Relaxed structures: P42/nmc ZrO2(001) on Pm-3m BaSnO3(100)

5 cells of ZrO2(001) on 4 of BaSnO3(100), with [2-10] along [010]; the film is strained by +2.6% and +2.6% in the plane and −0.8% along its normal. The learned potential PET-MAD placed the film on the substrate, for up to three pairs of terminations. DFT then relaxed up to 6 Å on each side of the interface, with the rest of the substrate held and the rest of the film rigid, and the same atoms of each slab alone.

The interface (20 Ba, 130 O, 20 Sn and 35 Zr atoms), relaxed in r2SCAN+rVV10:
205
Lattice="8.2465 0 0 0 8.2465 0 0 0 51.2" pbc="T T F"
O 2.059 2.06 6.624
O 6.182 2.06 6.624
O 2.059 6.183 6.624
O 6.182 6.183 6.624
Ba 0.001 4.122 6.748
Ba 4.125 4.122 6.748
Ba 0.001 8.245 6.748
Ba 4.125 8.245 6.748
O 0 2.06 8.684
Sn 2.061 2.059 8.663
O 4.123 2.06 8.684
Sn 6.184 2.059 8.663
O 2.062 4.122 8.685
O 6.185 4.122 8.685
O 0 6.183 8.684
Sn 2.061 6.183 8.663
O 4.123 6.183 8.684
Sn 6.184 6.183 8.663
O 2.062 8.245 8.685
O 6.185 8.245 8.685
O 2.061 2.062 10.734
O 6.184 2.062 10.734
O 2.061 6.185 10.734
O 6.184 6.185 10.734
Ba 4.121 4.12 10.763
Ba 8.244 4.12 10.763
Ba 4.121 8.244 10.763
Ba 8.244 8.244 10.763
O 2.062 0 12.797
O 6.185 0 12.797
O 0 2.062 12.797
Sn 2.062 2.062 12.797
O 4.123 2.062 12.797
Sn 6.185 2.062 12.797
O 2.062 4.123 12.797
O 6.185 4.123 12.797
O 0 6.185 12.797
Sn 2.062 6.185 12.797
O 4.123 6.185 12.797
Sn 6.185 6.185 12.797
Ba 0 0 14.859
Ba 4.123 0 14.859
O 2.062 2.062 14.859
O 6.185 2.062 14.859
Ba 0 4.123 14.859
Ba 4.123 4.123 14.859
O 2.062 6.185 14.859
O 6.185 6.185 14.859
O 2.062 0 16.92
O 6.185 0 16.92
O 0 2.062 16.92
Sn 2.062 2.062 16.92
O 4.123 2.062 16.92
Sn 6.185 2.062 16.92
O 2.062 4.123 16.92
O 6.185 4.123 16.92
O 0 6.185 16.92
Sn 2.062 6.185 16.92
O 4.123 6.185 16.92
Sn 6.185 6.185 16.92
Ba 0 0 18.982
Ba 4.123 0 18.982
O 2.062 2.062 18.982
O 6.185 2.062 18.982
Ba 0 4.123 18.982
Ba 4.123 4.123 18.982
O 2.062 6.185 18.982
O 6.185 6.185 18.982
O 6.197 0.004 20.959
Sn 2.071 2.058 21.016
O 4.13 2.069 21.015
O 2.047 4.121 20.993
O 4.124 6.173 20.957
O 2.054 8.245 21.029
Sn 6.179 2.046 21.057
O 8.244 2.063 21.052
O 6.196 4.126 21.106
Sn 2.073 6.186 21.052
Sn 6.166 6.206 21.053
O 8.237 6.191 21.123
Ba 0.061 4.079 23.028
Ba 4.083 4.104 23.043
Ba 4.053 0.037 23.135
Ba 0.035 0.055 23.082
O 2.168 2.04 23.065
O 2.278 6.175 23.114
O 5.904 6.438 23.135
O 6.093 1.856 23.163
O 6.131 4.19 24.666
O 8.214 6.217 24.67
O 2.114 4.081 24.857
O 0.002 2.104 24.984
O 2.076 8.239 24.964
Sn 2.036 2.052 25.125
Sn 6.29 6.136 25.097
Sn 6.279 2.212 25.201
Sn 1.861 6.119 25.181
O 4.267 2.168 25.615
O 5.963 8.075 25.765
O 3.477 6.166 26.373
O 2.319 2.05 27.123
O 6.313 5.754 27.062
O 8.191 0.063 27.177
O 6.317 2.883 27.174
O 1.008 5.271 27.21
Zr 4.306 2.435 27.751
Zr 6.508 7.664 27.9
Zr 7.607 4.419 28.079
Zr 2.768 5.825 28.2
Zr 1.122 1.034 28.383
O 5.062 0.764 28.619
O 3.598 4.066 28.766
O 0.358 2.807 29.103
O 2.061 7.594 29.075
O 7.243 6.115 29.262
O 4.493 6.615 29.52
O 7.788 0.367 29.749
O 2.885 1.766 29.667
O 6.232 3.687 29.683
O 1.44 5.206 29.832
Zr 3.887 0.12 30.5
Zr 2.298 3.487 30.614
Zr 7.179 2.119 30.733
Zr 5.578 5.32 30.704
Zr 0.569 6.847 30.689
O 5.426 1.169 31.463
O 3.858 4.493 31.568
O 2.182 7.872 31.639
O 0.552 2.957 31.681
O 7.092 6.229 31.757
O 4.612 7.053 32.205
O 7.851 0.623 32.314
O 2.932 2.233 32.301
O 6.292 3.739 32.269
O 1.256 5.575 32.33
Zr 1.225 1.501 33.269
Zr 4.524 3.15 33.269
Zr 7.823 4.8 33.269
Zr 2.875 6.449 33.269
Zr 6.173 8.098 33.269
O 5.353 1.502 34.279
O 0.405 3.151 34.279
O 3.703 4.801 34.279
O 7.002 6.45 34.279
O 2.054 8.099 34.279
O 7.827 0.677 34.838
O 2.879 2.326 34.838
O 6.178 3.975 34.838
O 1.23 5.625 34.838
O 4.529 7.274 34.838
Zr 3.699 0.676 35.849
Zr 6.998 2.325 35.849
Zr 2.05 3.975 35.849
Zr 5.348 5.624 35.849
Zr 0.401 7.273 35.849
O 5.35 1.499 36.86
O 0.402 3.148 36.86
O 3.701 4.797 36.86
O 7 6.447 36.86
O 2.052 8.096 36.86
O 7.824 0.675 37.417
O 2.876 2.324 37.417
O 6.174 3.973 37.417
O 1.226 5.623 37.417
O 4.525 7.272 37.417
Zr 1.225 1.501 38.428
Zr 4.524 3.15 38.428
Zr 7.823 4.8 38.428
Zr 2.875 6.449 38.428
Zr 6.173 8.098 38.428
O 5.36 1.506 39.4
O 0.412 3.155 39.4
O 3.71 4.805 39.4
O 7.009 6.454 39.4
O 2.061 8.104 39.4
O 7.823 0.673 40.057
O 2.875 2.322 40.057
O 6.173 3.971 40.057
O 1.225 5.62 40.057
O 4.524 7.27 40.057
Zr 3.674 0.663 41.025
Zr 6.972 2.312 41.025
Zr 2.024 3.962 41.025
Zr 5.323 5.611 41.025
Zr 0.375 7.26 41.025
O 5.332 1.48 41.956
O 0.384 3.13 41.956
O 3.683 4.779 41.956
O 6.981 6.428 41.956
O 2.034 8.078 41.956
O 7.807 0.65 42.749
O 2.859 2.3 42.749
O 6.158 3.949 42.749
O 1.21 5.598 42.749
O 4.509 7.247 42.749
Zr 1.209 1.476 43.635
Zr 4.508 3.125 43.635
Zr 7.807 4.774 43.635
Zr 2.859 6.423 43.635
Zr 6.157 8.073 43.635
O 5.332 1.478 44.542
O 0.385 3.127 44.542
O 3.683 4.777 44.542
O 6.982 6.426 44.542
O 2.034 8.075 44.542

The strained slab of P42/nmc ZrO2(001) alone (70 O and 35 Zr atoms), relaxed in r2SCAN+rVV10:
105
Lattice="8.2465 0 0 0 8.2465 0 0 0 30.72" pbc="T T F"
O 6.989 0.165 6.635
O 2.041 1.814 6.634
O 5.34 3.463 6.634
O 0.391 5.113 6.634
O 3.69 6.762 6.633
Zr 0.326 0.957 7.494
Zr 3.624 2.606 7.493
Zr 6.923 4.255 7.494
Zr 1.975 5.904 7.493
Zr 5.274 7.554 7.493
O 4.705 1.085 8.337
O 8.004 2.735 8.338
O 3.056 4.383 8.337
O 6.355 6.033 8.337
O 1.407 7.682 8.337
O 7.56 0.451 9.343
O 2.611 2.1 9.342
O 5.91 3.75 9.343
O 0.963 5.399 9.342
O 4.26 7.048 9.342
Zr 3.743 0.597 10.245
Zr 7.042 2.247 10.246
Zr 2.094 3.895 10.245
Zr 5.392 5.546 10.245
Zr 0.445 7.194 10.245
O 5.357 1.429 11.178
O 0.41 3.08 11.179
O 3.708 4.728 11.178
O 7.006 6.378 11.179
O 2.058 8.027 11.179
O 7.832 0.667 11.854
O 2.885 2.315 11.853
O 6.183 3.964 11.854
O 1.235 5.615 11.854
O 4.534 7.262 11.853
Zr 1.193 1.573 12.825
Zr 4.492 3.222 12.825
Zr 7.79 4.872 12.825
Zr 2.842 6.521 12.825
Zr 6.141 8.17 12.825
O 5.32 1.574 13.835
O 0.372 3.223 13.835
O 3.671 4.872 13.835
O 6.97 6.522 13.835
O 2.022 8.171 13.835
O 7.795 0.749 14.394
O 2.847 2.398 14.394
O 6.146 4.047 14.394
O 1.198 5.696 14.394
O 4.496 7.346 14.394
Zr 3.667 0.748 15.405
Zr 6.965 2.397 15.405
Zr 2.018 4.046 15.405
Zr 5.316 5.696 15.405
Zr 0.368 7.345 15.405
O 5.318 1.571 16.416
O 0.37 3.22 16.416
O 3.669 4.869 16.416
O 6.967 6.519 16.416
O 2.019 8.168 16.416
O 7.791 0.747 16.973
O 2.843 2.396 16.973
O 6.142 4.045 16.973
O 1.194 5.694 16.973
O 4.492 7.344 16.973
Zr 1.193 1.573 17.984
Zr 4.492 3.222 17.984
Zr 7.79 4.872 17.984
Zr 2.842 6.521 17.984
Zr 6.141 8.17 17.984
O 5.327 1.578 18.956
O 0.379 3.227 18.956
O 3.678 4.877 18.956
O 6.977 6.526 18.956
O 2.029 8.175 18.956
O 7.79 0.744 19.613
O 2.842 2.394 19.613
O 6.141 4.043 19.613
O 1.193 5.692 19.613
O 4.492 7.342 19.613
Zr 3.641 0.735 20.581
Zr 6.94 2.384 20.581
Zr 1.992 4.033 20.581
Zr 5.291 5.683 20.581
Zr 0.343 7.332 20.581
O 5.3 1.552 21.512
O 0.352 3.201 21.512
O 3.651 4.851 21.512
O 6.949 6.5 21.512
O 2.001 8.149 21.512
O 7.775 0.722 22.305
O 2.827 2.371 22.305
O 6.126 4.021 22.305
O 1.178 5.67 22.305
O 4.476 7.319 22.305
Zr 1.177 1.547 23.191
Zr 4.476 3.197 23.191
Zr 7.774 4.846 23.191
Zr 2.826 6.495 23.191
Zr 6.125 8.145 23.191
O 5.3 1.55 24.098
O 0.352 3.199 24.098
O 3.651 4.848 24.098
O 6.949 6.498 24.098
O 2.002 8.147 24.098

The interface (20 Ba, 130 O, 20 Sn and 35 Zr atoms), relaxed in r2SCAN+rVV10:
205
Lattice="8.2465 0 0 0 8.2465 0 0 0 51.84" pbc="T T F"
Sn 2.06 2.06 6.708
O 4.122 2.059 6.689
Sn 6.183 2.06 6.708
O 8.245 2.059 6.689
O 2.064 4.122 6.689
O 6.187 4.122 6.689
Sn 2.06 6.184 6.708
O 4.122 6.182 6.689
Sn 6.183 6.184 6.708
O 8.245 6.182 6.689
O 2.064 8.245 6.689
O 6.187 8.245 6.689
O 2.062 2.061 8.734
O 6.185 2.061 8.734
Ba 4.122 4.12 8.681
Ba 8.245 4.12 8.681
O 2.062 6.184 8.734
O 6.185 6.184 8.734
Ba 4.122 8.243 8.681
Ba 8.245 8.243 8.681
O 0.001 2.061 10.79
Sn 2.062 2.06 10.796
O 4.124 2.061 10.79
Sn 6.186 2.06 10.796
O 2.064 4.122 10.791
O 6.187 4.122 10.791
O 0.001 6.184 10.79
Sn 2.062 6.183 10.796
O 4.124 6.184 10.79
Sn 6.186 6.183 10.796
O 2.064 8.245 10.791
O 6.187 8.245 10.791
Ba 0 0 12.851
Ba 4.123 0 12.851
O 2.062 2.062 12.851
O 6.185 2.062 12.851
Ba 0 4.123 12.851
Ba 4.123 4.123 12.851
O 2.062 6.185 12.851
O 6.185 6.185 12.851
O 2.062 0 14.912
O 6.185 0 14.912
O 0 2.062 14.912
Sn 2.062 2.062 14.912
O 4.123 2.062 14.912
Sn 6.185 2.062 14.912
O 2.062 4.123 14.912
O 6.185 4.123 14.912
O 0 6.185 14.912
Sn 2.062 6.185 14.912
O 4.123 6.185 14.912
Sn 6.185 6.185 14.912
Ba 0 0 16.974
Ba 4.123 0 16.974
O 2.062 2.062 16.974
O 6.185 2.062 16.974
Ba 0 4.123 16.974
Ba 4.123 4.123 16.974
O 2.062 6.185 16.974
O 6.185 6.185 16.974
O 2.062 0 19.035
O 6.185 0 19.035
O 0 2.062 19.035
Sn 2.062 2.062 19.035
O 4.123 2.062 19.035
Sn 6.185 2.062 19.035
O 2.062 4.123 19.035
O 6.185 4.123 19.035
O 0 6.185 19.035
Sn 2.062 6.185 19.035
O 4.123 6.185 19.035
Sn 6.185 6.185 19.035
O 6.192 2.024 21.05
O 2.067 2.067 21.115
Ba 0.019 4.151 21.106
Ba 4.106 4.154 21.099
O 2.055 6.178 21.077
O 6.188 6.207 21.137
Ba 0.019 8.215 21.1
Ba 4.102 8.216 21.1
Sn 6.195 2.054 23.026
O 2.029 0.001 23.057
O 2.083 4.123 23.076
Sn 2.047 6.195 23.146
O 4.135 6.202 23.095
O 8.224 6.185 23.117
O 4.201 2.032 23.249
Sn 2.068 2.056 23.193
O 6.149 4.057 23.245
O 8.19 2.095 23.255
Sn 6.185 6.185 23.263
O 6.223 0.064 23.394
O 2.101 6.176 25.143
O 2.116 2.032 25.162
Ba 4.047 4.21 25.177
Ba 0.035 0.05 25.337
Ba 0.15 4.245 25.264
O 6.124 6.065 25.27
Ba 3.932 8.108 25.281
O 7.219 2.358 26.813
O 7.924 6.739 27.549
O 5.345 8.016 27.542
O 1.332 3.753 27.649
O 2.496 0.004 27.704
O 4.408 5.073 27.711
Zr 6.039 6.238 28.265
Zr 7.991 2.829 28.487
Zr 2.892 4.283 28.787
Zr 0.998 7.518 28.82
Zr 4.077 0.503 28.911
O 6.934 4.401 29.312
O 3.607 2.463 29.355
O 0.331 1.095 29.493
O 1.915 5.899 29.64
O 4.944 7.095 29.881
O 5.759 1.417 30.187
O 7.572 6.798 30.203
O 2.581 0.031 30.398
O 1.025 3.437 30.361
O 4.031 4.717 30.505
Zr 8.075 4.953 31.134
Zr 4.874 3.003 31.196
Zr 1.446 1.624 31.316
Zr 6.4 8.085 31.34
Zr 3.21 6.417 31.366
O 6.529 3.957 32.109
O 8.098 0.687 32.225
O 3.233 2.34 32.208
O 1.474 5.658 32.264
O 4.789 7.382 32.385
O 5.638 1.57 32.831
O 7.239 6.471 32.8
O 0.737 3.061 32.9
O 3.934 4.966 32.942
O 2.293 8.166 32.908
Zr 3.938 0.788 33.859
Zr 7.237 2.438 33.859
Zr 2.289 4.087 33.859
Zr 5.587 5.736 33.859
Zr 0.639 7.386 33.859
O 8.065 0.789 34.87
O 3.117 2.439 34.87
O 6.416 4.088 34.87
O 1.468 5.737 34.87
O 4.766 7.387 34.87
O 5.592 1.613 35.428
O 0.644 3.263 35.428
O 3.942 4.912 35.428
O 7.241 6.561 35.428
O 2.293 8.211 35.428
Zr 1.464 1.613 36.439
Zr 4.762 3.262 36.439
Zr 8.061 4.911 36.439
Zr 3.113 6.561 36.439
Zr 6.412 8.21 36.439
O 8.063 0.786 37.45
O 3.115 2.436 37.45
O 6.414 4.085 37.45
O 1.466 5.734 37.45
O 4.764 7.383 37.45
O 5.588 1.611 38.008
O 0.64 3.261 38.008
O 3.939 4.91 38.008
O 7.237 6.559 38.008
O 2.289 8.209 38.008
Zr 3.938 0.788 39.019
Zr 7.237 2.438 39.019
Zr 2.289 4.087 39.019
Zr 5.587 5.736 39.019
Zr 0.639 7.386 39.019
O 8.072 0.794 39.99
O 3.124 2.443 39.99
O 6.423 4.092 39.99
O 1.475 5.742 39.99
O 4.774 7.391 39.99
O 5.587 1.609 40.647
O 0.639 3.259 40.647
O 3.938 4.908 40.647
O 7.237 6.557 40.647
O 2.289 8.207 40.647
Zr 1.438 1.6 41.616
Zr 4.737 3.249 41.616
Zr 8.036 4.898 41.616
Zr 3.088 6.548 41.616
Zr 6.386 8.197 41.616
O 8.045 0.768 42.546
O 3.097 2.417 42.546
O 6.395 4.066 42.546
O 1.447 5.716 42.546
O 4.746 7.365 42.546
O 5.572 1.587 43.339
O 0.624 3.236 43.339
O 3.922 4.886 43.339
O 7.221 6.535 43.339
O 2.273 8.184 43.339
Zr 3.922 0.763 44.225
Zr 7.221 2.412 44.225
Zr 2.273 4.062 44.225
Zr 5.571 5.711 44.225
Zr 0.623 7.36 44.225
O 8.045 0.765 45.133
O 3.097 2.415 45.133
O 6.396 4.064 45.133
O 1.448 5.713 45.133
O 4.746 7.362 45.133
